Relaxed surfaces of BiPtTe (P213)

Miller indices refer to the conventional cell with roughly a = 6.7 Å. A slab's termination, or an adsorbate's site, needn't be the most stable one. Unless it was free, the lattice is the bulk crystal's, which may come from another functional.

A (100) slab with CO added as an adsorbate (8 Bi, 1 C, 1 O, 8 Pt and 8 Te atoms), relaxed in r2SCAN with the first 16 atoms held:
26
Lattice="6.723 0 0 0 6.723 0 0 0 26.3026" pbc="T T F"
Bi 2.34 2.239 5.98
Te 0.888 5.689 6.026
Pt 0.009 3.292 7.004
Pt 3.184 6.589 7.102
Bi 5.822 0.769 7.603
Te 4.147 4.088 7.57
Te 2.474 1.004 9.431
Bi 0.892 4.38 9.376
Pt 3.386 3.468 10.222
Pt 0.019 0.172 10.255
Te 5.879 2.657 11.086
Bi 4.223 5.991 11.066
Bi 2.5 2.63 12.736
Te 0.844 6.018 12.717
Pt 6.704 3.534 13.548
Pt 3.337 0.107 13.581
Bi 5.838 1.026 14.394
Te 4.238 4.334 14.49
Bi 0.856 4.311 16.108
Te 2.625 0.851 16.183
Pt 0.096 0.123 16.805
Pt 3.499 3.491 16.96
Te 6.055 2.493 17.874
Bi 4.492 6.003 17.914
C 2.874 3.271 18.718
O 2.57 3.13 19.811

A (100) slab (8 Bi, 8 Pt and 8 Te atoms), relaxed in r2SCAN with the first 16 atoms held:
24
Lattice="6.723 0 0 0 6.723 0 0 0 26.3026" pbc="T T F"
Bi 2.34 2.239 5.98
Te 0.888 5.689 6.026
Pt 0.009 3.292 7.004
Pt 3.184 6.589 7.102
Bi 5.822 0.769 7.603
Te 4.147 4.088 7.57
Te 2.474 1.004 9.431
Bi 0.892 4.38 9.376
Pt 3.386 3.468 10.222
Pt 0.019 0.172 10.255
Te 5.879 2.657 11.086
Bi 4.223 5.991 11.066
Bi 2.5 2.63 12.736
Te 0.844 6.018 12.717
Pt 6.704 3.534 13.548
Pt 3.337 0.107 13.581
Bi 5.83 1.019 14.43
Te 4.251 4.364 14.373
Te 2.577 0.724 16.231
Bi 0.897 4.128 16.199
Pt 3.531 3.228 16.7
Pt 6.712 6.65 16.801
Te 5.831 2.325 17.775
Bi 4.38 5.598 17.824
